Relaxed structures from a DFT study of these cases:
- the reaction C4H12NSi* + H2 → C4H13NSi + H* at a full inhibitor layer of bis(dimethylamino)dimethylsilane (bound by SiMe2(NMe2)2 + H* → SiC4H12N* + C2H7N; 3.1 per nm²) on amorphous Ta2O5 with 4.7 OH per nm²
- the reaction C4H12NOSi* + H2 → C4H13NOSi + H* at a full inhibitor layer of bis(dimethylamino)dimethylsilane (bound by SiMe2(NMe2)2 + H* → SiC4H12N* + C2H7N; 3.1 per nm²) on amorphous Ta2O5 with 4.7 OH per nm²
- H2 adsorbed on a full inhibitor layer of bis(dimethylamino)dimethylsilane (bound by SiMe2(NMe2)2 + H* → SiC4H12N* + C2H7N; 3.1 per nm²) on amorphous Ta2O5 with 4.7 OH per nm²

They can include metastable forms and reference structures, such as a clean host or a free molecule. Learned potentials proposed many of the starting structures, and made any amorphous part.

A slab (C16H58N4O66Si4Ta24), relaxed in r2SCAN+rVV10 with the first 49 atoms held:
172
Lattice="11.1278 0 0 -0.443 11.4116 0 0 0 32.5" pbc="T T F"
H 3.724 9.519 6
H 2.882 7.387 6.176
O 2.842 9.295 6.318
O 2.924 6.495 6.567
H 0.595 9.244 6.573
H 1.854 0.684 7.546
O 0.745 9.534 7.479
H 6.773 5.905 7.679
O 9.882 7.999 7.74
O 7.698 6.181 7.752
O 4.599 10.291 7.785
O 2.536 0.328 8.125
O 4.84 5.154 8.054
Ta 2.679 9.712 8.248
Ta 3.183 6.081 8.387
O 7.596 0.341 8.471
O 9.711 10.951 8.577
H 5.228 4.593 8.747
O 1.61 5.16 8.701
O 10.525 2.332 8.774
O 10.202 5.142 8.752
Ta 9.133 6.652 8.841
O 3.209 7.957 8.753
Ta 5.841 0.005 9.033
O 1.934 2.64 8.963
Ta 10.502 9.309 9.037
O 4.866 1.625 9.154
Ta 9.224 1.087 9.33
Ta 0.371 3.85 9.551
O 7.918 2.576 9.663
O 1.227 9.525 9.707
Ta 3.028 1.444 9.814
O 8.508 8.423 9.819
O 3.427 10.754 9.916
O -0.254 7.551 10.129
O 3.652 5.793 10.381
O 8.093 5.995 10.474
O 5.946 4.169 10.618
O 5.814 10.594 10.649
Ta 7.89 4.029 10.814
O 9.86 3.814 10.904
O 9.649 0.663 11.041
O 5.704 8.032 10.97
O 10.435 9.963 11.014
O 1.763 1.004 11.234
O 3.557 2.826 11.165
O 1.224 3.877 11.188
Ta 7.494 7.897 11.373
O 2.809 8.551 11.393
Ta 4.333 4.61 11.548
Ta 0.816 8.476 11.53
Ta 4.387 9.501 11.617
Ta 0.215 0.018 12.224
O 1.286 6.744 12.368
O -0.054 2.041 12.54
O 7.752 9.392 12.455
O 3.777 11.204 12.484
O 8.008 3.546 12.594
Ta 1.939 2.713 12.721
O 1.023 10.019 12.695
O 10.316 8.096 12.784
O 5.393 5.509 12.871
O 10.002 5.457 12.942
Ta 10.054 3.614 12.975
O 2.938 4.602 12.969
O 7.726 6.816 12.983
O 4.793 8.968 13.357
O 3.51 2.292 13.745
O 9.698 11.108 13.694
O 1.589 0.873 13.758
O 0.799 3.927 13.84
Ta 1.746 5.898 13.932
Ta 3.451 0.326 14.051
Ta 9.662 6.988 14.096
Ta 8.188 10.15 14.184
O 6.705 11.252 14.185
Ta 6.517 5.926 14.319
O 2.983 7.15 14.44
O 9.419 3.149 14.72
O 8.614 8.425 14.928
O 0.177 6.562 14.953
O 2.877 10.047 14.98
O 8.346 5.631 15.112
Ta 4.12 8.598 15.236
O 4.85 0.759 15.328
O 6.253 4.269 15.259
O 5.627 7.169 15.271
H 3.119 4.022 15.617
H -0.043 10.002 15.638
Ta 7.976 3.64 15.834
O 2.602 4.823 15.782
O 5.446 9.722 16.05
Ta 6.452 0.146 16.071
H 10.722 1.526 16.119
O 7.363 1.928 16.146
O 8.075 10.771 16.207
H 2.927 5.225 16.618
H 0.054 4.643 16.659
H 10.499 8.731 16.726
C -0.378 9.787 16.658
H 4.593 2.878 16.851
O 3.446 8.019 16.931
C 10.546 1.227 17.156
H 3.29 1.743 17.156
H 9.061 7.097 17.204
Si 9.387 10.925 17.228
H 0.485 9.961 17.305
H 2.557 10.579 17.321
H 5.436 6.268 17.492
H 9.892 1.963 17.625
C 3.982 2.435 17.643
O 8.486 4.14 17.557
H 0.388 1.258 17.663
C 0.105 4.665 17.75
O 5.933 0.398 17.904
H 0.846 5.417 18.023
H 2.799 10.812 17.986
H 3.393 3.219 18.117
H 0.486 3.693 18.067
H 5.293 4.62 18.118
H 7.19 9.424 18.241
C 5.098 5.67 18.341
C 8.996 6.801 18.253
H 0.787 7.572 18.265
Si 9.568 5.054 18.465
H 7.941 6.893 18.524
Si 3.253 7.604 18.49
N 3.663 5.89 18.577
Si 5.095 1.494 18.814
H 9.567 7.518 18.846
N 8.805 10.631 18.816
H 7.039 3.045 18.997
C 1.496 7.875 19.036
C 7.658 9.817 19.144
H 2.248 1.273 19.158
H 5.705 5.938 19.22
H 1.344 8.943 19.213
H 5.46 8.36 19.299
H 4.276 9.656 19.395
C 4.422 8.584 19.55
H 10.801 0.312 19.713
C 6.387 2.51 19.689
H 6.899 10.403 19.68
H 3.587 4.193 19.83
C 3.258 5.234 19.823
H 7.937 8.967 19.783
H 10.707 2.918 19.892
H 2.173 5.242 19.932
N 4.096 0.765 20.018
H 1.251 7.351 19.962
C 9.536 11.059 19.985
C 2.654 0.863 20.082
N 9.515 4.636 20.125
H 1.753 11.287 20.241
H 7.027 1.846 20.278
H 5.938 3.234 20.374
H 9.962 10.207 20.538
C 10.059 3.391 20.63
H 4.279 8.367 20.613
H 9.326 0.194 20.681
H 3.702 5.712 20.712
H 8.25 6.214 20.698
H 2.327 1.51 20.911
H 9.264 2.676 20.882
C 8.63 5.268 21.083
H 5.729 0.085 21.157
C 4.659 0.274 21.261
H 7.772 4.628 21.331
H 10.65 3.565 21.539
H 3.746 10.739 21.552
H 9.166 5.478 22.018
H 4.516 0.986 22.087

A slab (C16H58N4O66Si4Ta24), relaxed in r2SCAN+rVV10 with the first 49 atoms held:
172
Lattice="11.1278 0 0 -0.443 11.4116 0 0 0 32.5" pbc="T T F"
H 3.724 9.519 6
H 2.882 7.387 6.176
O 2.842 9.295 6.318
O 2.924 6.495 6.567
H 0.595 9.244 6.573
H 1.854 0.684 7.546
O 0.745 9.534 7.479
H 6.773 5.905 7.679
O 9.882 7.999 7.74
O 7.698 6.181 7.752
O 4.599 10.291 7.785
O 2.536 0.328 8.125
O 4.84 5.154 8.054
Ta 2.679 9.712 8.248
Ta 3.183 6.081 8.387
O 7.596 0.341 8.471
O 9.711 10.951 8.577
H 5.228 4.593 8.747
O 1.61 5.16 8.701
O 10.525 2.332 8.774
O 10.202 5.142 8.752
Ta 9.133 6.652 8.841
O 3.209 7.957 8.753
Ta 5.841 0.005 9.033
O 1.934 2.64 8.963
Ta 10.502 9.309 9.037
O 4.866 1.625 9.154
Ta 9.224 1.087 9.33
Ta 0.371 3.85 9.551
O 7.918 2.576 9.663
O 1.227 9.525 9.707
Ta 3.028 1.444 9.814
O 8.508 8.423 9.819
O 3.427 10.754 9.916
O -0.254 7.551 10.129
O 3.652 5.793 10.381
O 8.093 5.995 10.474
O 5.946 4.169 10.618
O 5.814 10.594 10.649
Ta 7.89 4.029 10.814
O 9.86 3.814 10.904
O 9.649 0.663 11.041
O 5.704 8.032 10.97
O 10.435 9.963 11.014
O 1.763 1.004 11.234
O 3.557 2.826 11.165
O 1.224 3.877 11.188
Ta 7.494 7.897 11.373
O 2.809 8.551 11.393
Ta 4.334 4.614 11.547
Ta 0.817 8.468 11.534
Ta 4.385 9.502 11.622
Ta 0.217 0.012 12.222
O 1.299 6.747 12.384
O -0.047 2.033 12.539
O 7.746 9.386 12.469
O 3.783 11.194 12.52
O 8.007 3.546 12.596
Ta 1.946 2.709 12.718
O 1.02 10.013 12.695
O 5.385 5.55 12.845
O 10.321 8.085 12.784
O 10.008 5.449 12.946
Ta 10.059 3.605 12.973
O 2.944 4.597 12.972
O 7.739 6.818 12.979
O 4.781 8.943 13.356
O 3.527 2.288 13.735
O 9.696 11.103 13.689
O 1.598 0.869 13.764
O 0.796 3.919 13.827
Ta 1.747 5.884 13.95
Ta 3.451 0.335 14.082
Ta 9.666 6.981 14.098
Ta 8.192 10.15 14.196
O 6.708 11.263 14.191
Ta 6.517 5.934 14.297
O 2.978 7.131 14.483
O 9.427 3.134 14.724
O 8.643 8.428 14.935
O 0.177 6.551 14.966
O 2.879 10.046 14.996
O 8.338 5.623 15.1
O 6.237 4.256 15.186
Ta 4.119 8.6 15.239
O 5.633 7.162 15.273
O 4.803 0.78 15.427
H 3.282 4.118 15.48
O 2.591 4.744 15.743
H 0.074 10.622 15.701
Ta 7.952 3.635 15.792
O 5.461 9.721 15.999
Ta 6.449 0.153 16.062
O 7.336 1.926 16.111
O 8.08 10.749 16.209
H -0.29 9.039 16.405
H -0.03 4.278 16.549
H 2.829 5.135 16.644
C -0.237 10.108 16.615
H 10.409 1.726 16.744
O 3.501 8.047 16.971
H 9.791 7.081 17.099
H 5.213 5.912 17.15
H 0.57 10.251 17.342
Si 9.322 10.832 17.317
H 3.586 2.014 17.506
O 8.398 4.14 17.529
H 4.832 4.228 17.545
C 0.086 4.476 17.618
C 10.14 1.208 17.669
H 0.804 5.291 17.703
H 8.184 6.976 17.785
O 6.117 0.272 17.95
H 3.125 0.358 17.856
C 4.808 5.256 17.92
C 9.238 6.784 17.992
H 7.049 9.158 18.028
H 9.296 1.726 18.13
H 0.527 3.584 18.061
N 3.426 5.647 18.236
C 3.499 1.281 18.312
H 10.999 1.285 18.341
Si 9.592 5.001 18.343
H 0.794 7.543 18.278
Si 3.258 7.4 18.436
N 8.817 10.029 18.748
H 6.448 3.077 18.82
H 5.46 5.3 18.803
H 9.562 7.45 18.792
H 2.751 1.636 19.023
C 1.545 7.812 19.022
C 7.54 9.395 18.972
Si 5.163 0.964 19.098
H 2.971 3.793 19.116
H 1.482 8.895 19.162
H 5.541 7.616 19.332
C 2.947 4.854 19.372
H 7.677 8.46 19.531
H 1.922 5.117 19.629
C 4.558 7.987 19.625
H 4.614 9.079 19.64
H 6.855 10.024 19.551
C 6.086 2.482 19.659
H 10.557 10.651 19.749
N 9.513 4.701 20.029
H 1.28 7.344 19.972
C 9.58 10.209 19.96
H 10.892 3.119 20.066
H 2.413 10.981 20.119
H 6.968 2.186 20.233
H 5.474 3.118 20.303
H 3.58 4.996 20.261
H 8.058 6.188 20.33
H 9.761 9.246 20.46
N 4.449 11.365 20.472
H 4.357 7.637 20.642
C 10.083 3.533 20.668
H 9.072 10.863 20.687
H 9.34 2.735 20.826
C 8.46 5.303 20.827
C 3.144 10.933 20.924
H 7.628 4.606 21.003
H 6.875 0.12 21.152
H 3.177 9.895 21.279
C 5.454 11.204 21.504
H 10.492 3.799 21.65
H 3.216 0.137 21.758
H 8.848 5.612 21.805
H 5.547 10.15 21.796
H 0.516 9.82 22.273
H 5.653 0.371 22.407
H 0.219 10.378 22.662

A slab (C16H56N4O66Si4Ta24), relaxed in r2SCAN+rVV10 with the first 49 atoms held:
170
Lattice="11.1278 0 0 -0.443 11.4116 0 0 0 32.5" pbc="T T F"
H 3.724 9.519 6
H 2.882 7.387 6.176
O 2.842 9.295 6.318
O 2.924 6.495 6.567
H 0.595 9.244 6.573
H 1.854 0.684 7.546
O 0.745 9.534 7.479
H 6.773 5.905 7.679
O 9.882 7.999 7.74
O 7.698 6.181 7.752
O 4.599 10.291 7.785
O 2.536 0.328 8.125
O 4.84 5.154 8.054
Ta 2.679 9.712 8.248
Ta 3.183 6.081 8.387
O 7.596 0.341 8.471
O 9.711 10.951 8.577
H 5.228 4.593 8.747
O 1.61 5.16 8.701
O 10.525 2.332 8.774
O 10.202 5.142 8.752
Ta 9.133 6.652 8.841
O 3.209 7.957 8.753
Ta 5.841 0.005 9.033
O 1.934 2.64 8.963
Ta 10.502 9.309 9.037
O 4.866 1.625 9.154
Ta 9.224 1.087 9.33
Ta 0.371 3.85 9.551
O 7.918 2.576 9.663
O 1.227 9.525 9.707
Ta 3.028 1.444 9.814
O 8.508 8.423 9.819
O 3.427 10.754 9.916
O -0.254 7.551 10.129
O 3.652 5.793 10.381
O 8.093 5.995 10.474
O 5.946 4.169 10.618
O 5.814 10.594 10.649
Ta 7.89 4.029 10.814
O 9.86 3.814 10.904
O 9.649 0.663 11.041
O 5.704 8.032 10.97
O 10.435 9.963 11.014
O 1.763 1.004 11.234
O 3.557 2.826 11.165
O 1.224 3.877 11.188
Ta 7.494 7.897 11.373
O 2.809 8.551 11.393
Ta 4.333 4.613 11.547
Ta 0.817 8.468 11.534
Ta 4.385 9.502 11.62
Ta 0.217 0.012 12.221
O 1.299 6.747 12.384
O -0.048 2.034 12.54
O 7.747 9.386 12.47
O 3.782 11.195 12.515
O 8.007 3.546 12.596
Ta 1.945 2.71 12.719
O 1.021 10.014 12.695
O 5.385 5.547 12.846
O 10.321 8.085 12.784
O 10.008 5.449 12.946
Ta 10.057 3.605 12.974
O 2.943 4.598 12.972
O 7.739 6.818 12.98
O 4.784 8.945 13.354
O 3.525 2.289 13.735
O 9.698 11.103 13.69
O 1.598 0.869 13.764
O 0.796 3.92 13.828
Ta 1.747 5.886 13.949
Ta 3.452 0.335 14.078
Ta 9.665 6.981 14.099
Ta 8.194 10.149 14.196
O 6.714 11.267 14.191
Ta 6.518 5.932 14.297
O 2.979 7.133 14.48
O 9.425 3.135 14.725
O 8.643 8.428 14.937
O 0.177 6.552 14.966
O 2.882 10.049 14.998
O 8.339 5.623 15.1
O 6.239 4.253 15.187
Ta 4.122 8.601 15.237
O 5.633 7.16 15.271
O 4.813 0.78 15.412
H 3.28 4.115 15.479
O 2.595 4.745 15.743
H 0.07 10.602 15.696
Ta 7.952 3.635 15.798
O 5.467 9.72 15.995
Ta 6.452 0.152 16.063
O 7.34 1.925 16.124
O 8.08 10.748 16.215
H -0.298 9.028 16.414
H -0.037 4.296 16.552
H 2.837 5.133 16.644
C -0.239 10.097 16.615
H 10.437 1.721 16.713
O 3.506 8.046 16.967
H 9.768 7.104 17.104
H 5.228 5.925 17.168
H 0.573 10.242 17.336
Si 9.328 10.839 17.315
H 3.618 2.104 17.437
O 8.393 4.149 17.534
C 10.162 1.216 17.643
H 4.854 4.239 17.56
C 0.076 4.491 17.621
H 3.111 0.451 17.724
H 0.801 5.299 17.711
H 8.165 6.989 17.796
O 6.083 0.272 17.943
C 4.822 5.267 17.935
C 9.221 6.802 17.998
H 9.322 1.746 18.097
H 0.508 3.594 18.062
H 7.032 9.218 18.081
C 3.485 1.353 18.219
N 3.436 5.651 18.242
H 0.796 7.524 18.216
H 11.02 1.294 18.317
Si 9.583 5.019 18.345
Si 3.25 7.402 18.431
H 5.469 5.314 18.822
H 9.545 7.467 18.799
N 8.827 10.061 18.763
H 2.714 1.704 18.908
H 6.455 3.057 18.854
C 1.522 7.793 18.985
C 7.547 9.447 19.015
Si 5.108 0.978 19.067
H 2.995 3.801 19.138
H 1.439 8.871 19.137
C 2.957 4.863 19.383
H 5.519 7.631 19.362
H 1.927 5.117 19.629
C 4.531 8.011 19.629
H 7.679 8.51 19.572
H 4.591 9.103 19.615
H 6.885 10.089 19.608
C 6.061 2.459 19.676
H 10.587 10.678 19.734
H 1.236 7.308 19.92
H 2.298 10.995 19.907
N 9.507 4.722 20.032
C 9.611 10.241 19.963
H 10.867 3.123 20.062
H 6.925 2.128 20.259
H 5.456 3.101 20.321
H 3.58 5.022 20.276
H 8.058 6.214 20.334
N 4.299 11.382 20.419
H 9.795 9.278 20.463
C 10.058 3.54 20.662
H 4.314 7.69 20.652
H 9.114 10.9 20.692
H 9.304 2.751 20.805
C 8.458 5.328 20.831
C 2.968 10.928 20.762
H 7.624 4.634 21.01
H 2.984 9.881 21.089
H 6.666 0.136 21.253
C 5.228 11.189 21.514
H 2.977 0.108 21.584
H 10.464 3.79 21.651
H 8.849 5.639 21.808
H 5.319 10.125 21.768
H 5.345 0.31 22.421

A slab (C12H45N3O66Si3Ta24), relaxed in r2SCAN+rVV10 with the first 49 atoms held:
153
Lattice="11.1278 0 0 -0.443 11.4116 0 0 0 32.5" pbc="T T F"
H 3.724 9.519 6
H 2.882 7.387 6.176
O 2.842 9.295 6.318
O 2.924 6.495 6.567
H 0.595 9.244 6.573
H 1.854 0.684 7.546
O 0.745 9.534 7.479
H 6.773 5.905 7.679
O 9.882 7.999 7.74
O 7.698 6.181 7.752
O 4.599 10.291 7.785
O 2.536 0.328 8.125
O 4.84 5.154 8.054
Ta 2.679 9.712 8.248
Ta 3.183 6.081 8.387
O 7.596 0.341 8.471
O 9.711 10.951 8.577
H 5.228 4.593 8.747
O 1.61 5.16 8.701
O 10.525 2.332 8.774
O 10.202 5.142 8.752
Ta 9.133 6.652 8.841
O 3.209 7.957 8.753
Ta 5.841 0.005 9.033
O 1.934 2.64 8.963
Ta 10.502 9.309 9.037
O 4.866 1.625 9.154
Ta 9.224 1.087 9.33
Ta 0.371 3.85 9.551
O 7.918 2.576 9.663
O 1.227 9.525 9.707
Ta 3.028 1.444 9.814
O 8.508 8.423 9.819
O 3.427 10.754 9.916
O -0.254 7.551 10.129
O 3.652 5.793 10.381
O 8.093 5.995 10.474
O 5.946 4.169 10.618
O 5.814 10.594 10.649
Ta 7.89 4.029 10.814
O 9.86 3.814 10.904
O 9.649 0.663 11.041
O 5.704 8.032 10.97
O 10.435 9.963 11.014
O 1.763 1.004 11.234
O 3.557 2.826 11.165
O 1.224 3.877 11.188
Ta 7.494 7.897 11.373
O 2.809 8.551 11.393
Ta 4.336 4.616 11.546
Ta 0.815 8.463 11.529
Ta 4.382 9.51 11.626
Ta 0.225 0.005 12.225
O 1.281 6.728 12.352
O -0.047 2.026 12.548
O 7.712 9.395 12.48
O 3.798 11.195 12.548
O 8.005 3.537 12.592
Ta 1.951 2.701 12.716
O 1.015 10.002 12.696
O 5.383 5.565 12.837
O 10.304 8.075 12.762
Ta 10.05 3.592 12.982
O 2.943 4.586 12.963
O 10.006 5.435 12.963
O 7.741 6.829 12.982
O 4.798 8.944 13.355
O 3.535 2.294 13.744
O 9.715 11.098 13.704
O 1.616 0.864 13.76
O 0.797 3.91 13.827
Ta 1.74 5.876 13.92
Ta 3.466 0.346 14.114
Ta 9.671 6.983 14.099
Ta 8.197 10.162 14.183
Ta 6.518 5.943 14.292
O 6.754 11.352 14.259
O 2.993 7.117 14.397
O 9.401 3.137 14.736
O 8.688 8.457 14.942
O 0.189 6.567 14.951
O 2.853 10.025 14.974
O 6.241 4.241 15.145
O 8.332 5.646 15.101
Ta 4.086 8.583 15.214
O 5.641 7.164 15.281
O 4.758 0.77 15.523
H 3.22 4.061 15.456
O 2.595 4.751 15.721
Ta 7.928 3.635 15.808
O 5.379 9.729 16.022
Ta 6.442 0.134 16.108
O 7.323 1.941 16.204
O 8 10.641 16.202
H -0.128 4.498 16.497
H 2.882 5.119 16.615
H 8.199 9.953 16.845
O 3.427 7.927 16.894
H 5.338 5.729 17.174
H 9.825 7.361 17.158
H 10.002 0.952 17.53
H 4.875 4.061 17.55
O 8.336 4.265 17.525
H 8.122 7.145 17.528
C -0.023 4.599 17.579
H 0.795 5.299 17.741
C 4.89 5.087 17.933
C 9.131 6.988 17.915
O 6.443 0.122 18.022
H 0.28 3.622 17.959
N 3.523 5.541 18.228
Si 9.504 5.2 18.292
Si 3.39 7.3 18.388
H 9.301 2.246 18.517
H 9.541 10.048 18.492
C 9.789 1.274 18.56
H 0.919 7.34 18.668
H 5.528 5.098 18.827
H 9.272 7.602 18.806
H 5.779 7.758 18.793
H 2.872 3.678 18.961
H 10.75 1.4 19.078
H 7.233 3.003 19.116
C 1.78 7.737 19.208
H 1.687 8.826 19.209
N 8.958 0.324 19.273
C 2.96 4.717 19.298
C 4.846 7.982 19.316
Si 7.253 0.516 19.411
H 4.757 9.069 19.351
C 9.187 10.467 19.448
H 1.969 5.065 19.581
C 6.821 2.278 19.818
H 5.733 2.387 19.807
H 8.53 9.733 19.917
N 9.447 4.993 19.99
H 10.075 10.578 20.084
H -0.092 3.635 20.156
H 3.599 4.722 20.194
H 7.822 6.317 20.171
H 1.723 7.398 20.244
H 4.923 7.61 20.341
C 10.212 4.027 20.749
H 6.457 9.786 20.685
H 7.173 2.534 20.821
C 8.389 5.604 20.772
C 6.224 10.843 20.808
H 5.14 10.924 20.919
H 9.599 3.175 21.078
H 7.68 4.855 21.152
H 10.637 4.498 21.645
H 8.801 6.142 21.636
H 6.681 11.183 21.74
